Relaxed surfaces of SiS2 (Fd-3m)

Miller indices refer to the conventional cell with roughly a = 9.4 Å. A slab's termination, or an adsorbate's site, needn't be the most stable one. Unless it was free, the lattice is the bulk crystal's, which may come from another functional.

A (110) slab (32 S and 16 Si atoms), relaxed in r2SCAN:
48
Lattice="6.6811 0 0 0 9.4485 0 0 0 27.0822" pbc="T T F"
S 3.17 2.03 6.789
S 3.511 7.419 6.789
Si 3.341 0 7.521
S 1.701 4.59 8.497
S 4.98 4.858 8.497
S 1.535 0.124 8.609
Si 1.941 2.252 8.639
Si 4.74 7.196 8.639
S 5.147 9.324 8.609
S 0.106 2.443 10.126
Si 0 4.724 10.115
S 6.575 7.005 10.126
Si 3.341 4.724 10.173
S 3.395 2.427 10.273
S 3.287 7.022 10.273
S 1.671 4.674 11.762
S 5.01 4.775 11.762
S 1.674 0.058 11.938
Si 1.667 2.38 11.878
Si 5.014 7.069 11.878
S 5.007 9.391 11.938
Si 0 0 13.534
Si 3.341 0 13.548
S 0.066 2.329 13.522
S 6.615 7.12 13.522
S 3.275 2.329 13.56
S 3.406 7.12 13.56
S 1.666 0.058 15.144
S 5.015 9.391 15.144
Si 1.674 2.38 15.204
Si 5.007 7.069 15.204
S 1.669 4.674 15.32
S 5.012 4.775 15.32
S 6.627 2.427 16.809
S 0.054 7.022 16.809
Si 0 4.724 16.91
S 3.235 2.443 16.957
Si 3.341 4.724 16.967
S 3.446 7.005 16.957
Si 1.4 2.252 18.443
Si 5.281 7.196 18.443
S 1.806 0.124 18.473
S 4.875 9.324 18.473
S 1.64 4.59 18.586
S 5.041 4.858 18.586
Si 0 0 19.562
S 0.171 2.03 20.294
S 6.511 7.419 20.294

A (110) slab (32 S and 16 Si atoms), relaxed in r2SCAN with the first 24 atoms held:
48
Lattice="6.6811 0 0 0 9.4485 0 0 0 25.4786" pbc="T T F"
S 0.067 2.409 10.201
S 3.274 2.409 10.201
Si 0 4.724 10.201
Si 3.341 4.724 10.201
S 3.407 7.039 10.201
S 6.614 7.039 10.201
S 1.67 4.677 11.804
S 5.011 4.771 11.804
S 1.67 0.047 11.937
Si 1.67 2.362 11.871
Si 5.011 7.086 11.871
S 5.011 9.401 11.937
Si 0 0 13.541
Si 3.341 0 13.541
S 0.067 2.315 13.541
S 3.274 2.315 13.541
S 3.407 7.133 13.541
S 6.614 7.133 13.541
S 1.67 0.047 15.145
S 5.011 9.401 15.145
Si 1.67 2.362 15.211
Si 5.011 7.086 15.211
S 1.67 4.677 15.278
S 5.011 4.771 15.278
S 0.071 1.965 6.815
S 3.27 1.965 6.815
S 3.411 7.483 6.815
S 6.61 7.483 6.815
Si 0 0 7.504
Si 3.341 0 7.504
Si 1.67 2.35 8.471
S 1.67 4.649 8.526
S 5.011 4.8 8.526
Si 5.011 7.099 8.471
S 1.67 0.073 8.903
S 5.011 9.375 8.903
S 0.052 2.407 16.875
S 3.289 2.407 16.875
Si 0 4.724 16.876
Si 3.341 4.724 16.876
S 3.393 7.041 16.875
S 6.629 7.041 16.875
Si 1.67 2.489 18.425
Si 5.011 6.96 18.425
S 1.67 4.734 18.507
S 5.011 4.715 18.507
S 1.67 1.347 19.99
S 5.011 8.102 19.99

A (311) slab (32 S and 16 Si atoms), relaxed in r2SCAN with the first 19 atoms held:
48
Lattice="6.6811 0 0 -3.3406 11.0794 0 0 0 25.1153" pbc="T T F"
Si 0 5.036 10.464
Si 3.341 5.036 10.464
Si 1.67 10.576 10.464
S 1.67 6.507 11.105
S -0.067 0.987 11.218
S 3.407 0.987 11.218
S -1.67 6.467 11.19
Si 5.011 2.518 11.888
S -0.067 4.049 12.558
S 3.407 4.049 12.558
S 1.67 9.649 12.586
S -1.67 9.609 12.671
Si 0 0 13.312
Si 3.341 0 13.312
Si -1.67 5.54 13.312
S 1.67 1.43 14.039
S 5.011 1.471 13.954
S -0.067 7.03 14.067
S 3.407 7.03 14.067
S 1.663 3.697 6.076
S -1.667 8.715 6.799
S 1.672 8.619 6.982
Si 1.667 4.646 7.772
Si -0.152 9.942 7.822
Si 3.494 9.939 7.82
S 1.668 0.427 8.07
S 5.009 0.347 8.296
S 3.298 6.048 8.36
S 0.039 6.051 8.366
Si 1.672 7.552 9.039
S 1.668 3.593 9.75
S 5.009 3.566 9.793
S 0.066 9.031 9.817
S 3.277 9.031 9.815
Si -1.528 8.572 14.728
S 1.407 4.357 15.427
S 3.5 9.94 15.46
S -0.031 10.141 15.457
S 4.861 4.626 15.568
Si 1.536 0.571 16.067
Si 3.553 6.301 16.083
Si 0.13 5.824 16.448
S -0.279 1.487 16.886
S -1.47 7.48 16.955
Si 1.018 3.13 17.153
S 1.917 7.071 17.154
S 2.783 1.864 17.325
S 0.087 4.604 18.349

A (100) slab (24 S and 12 Si atoms), relaxed in r2SCAN:
36
Lattice="6.6811 0 0 0 6.6811 0 0 0 25.6249" pbc="T T F"
S 5.011 1.533 6.71
S 5.011 5.148 6.71
S 1.67 1.545 6.923
S 1.67 5.136 6.923
Si 3.488 0 7.136
Si 6.533 0 7.136
S 0.069 0 9.323
S 3.271 0 9.323
Si 1.67 1.695 9.251
S 0.056 3.341 9.289
S 3.285 3.341 9.289
Si 1.67 4.986 9.251
S 1.67 1.748 11.576
Si 3.342 3.341 11.625
Si 6.679 3.341 11.625
S 1.67 4.933 11.576
S 5.011 1.739 11.68
S 5.011 4.942 11.68
S 3.41 3.341 13.944
S 6.612 3.341 13.944
S 3.418 0 14.049
S 6.604 0 14.049
Si 5.011 1.672 14
Si 5.011 5.009 14
S 1.67 1.601 16.302
S 5.011 1.615 16.336
S 1.67 5.08 16.302
S 5.011 5.066 16.336
Si 3.365 0 16.374
Si 6.657 0 16.374
Si 1.67 1.818 18.489
Si 1.67 4.863 18.489
S 0.125 0 18.702
S 3.215 0 18.702
S 0.138 3.341 18.915
S 3.203 3.341 18.915

A (210) slab (40 S and 20 Si atoms), relaxed in r2SCAN with the first 18 atoms held:
60
Lattice="9.4485 0 0 -4.7243 10.5638 0 0 0 24.368" pbc="T T F"
Si 4.724 4.226 11.149
S 2.409 4.289 11.128
Si -2.362 9.507 11.149
S 4.771 9.486 11.086
S 7.039 4.162 11.17
S -0.047 9.528 11.212
S 4.677 6.317 12.142
S 2.409 0.993 12.226
Si 4.724 1.056 12.205
S 7.039 1.12 12.184
Si 2.362 6.338 12.205
S 0.047 6.359 12.268
S 4.771 3.148 13.198
S -2.315 8.514 13.24
S -0.047 3.19 13.325
Si 7.086 3.169 13.261
S 2.315 8.388 13.283
Si 0 8.451 13.261
S 6.196 0.765 5.533
S -1.402 8.033 6.581
S 0.093 1.207 7.017
Si 7.309 1.259 7.044
S 2.379 3.318 7.866
S 7.282 3.243 8.028
S 4.693 8.539 7.996
Si -2.519 8.522 8.093
Si 0.24 3.19 8.265
S 0.206 5.323 8.699
S 7.155 0.127 9
S 4.645 5.35 9.032
Si 0.018 0.032 9.062
Si 2.332 5.111 9.115
S -2.392 10.533 9.069
S 4.792 2.151 10.119
Si 7.095 2.155 10.082
S 2.387 7.31 10.074
S -2.446 7.447 10.051
Si 4.665 7.404 10.069
S -0.018 2.079 10.162
S -4.671 10.554 14.176
S -2.284 5.222 14.295
Si 0.038 5.345 14.342
S 2.282 5.299 14.287
S -0.078 10.552 14.315
Si 2.313 0.012 14.424
S 4.681 7.118 15.125
Si 0.07 2.287 15.262
S 0.086 7.385 15.397
S 7.317 2.092 15.54
Si 2.418 7.32 15.488
S 2.12 1.976 15.603
Si 4.776 9.199 15.84
Si 7.045 4.268 16.284
S 4.914 3.758 16.37
S -0.087 4.245 16.459
S -2.698 9.45 16.467
S 2.812 9.293 16.593
Si 4.693 5.774 16.914
S 2.723 6.161 17.5
S 6.694 5.94 17.704
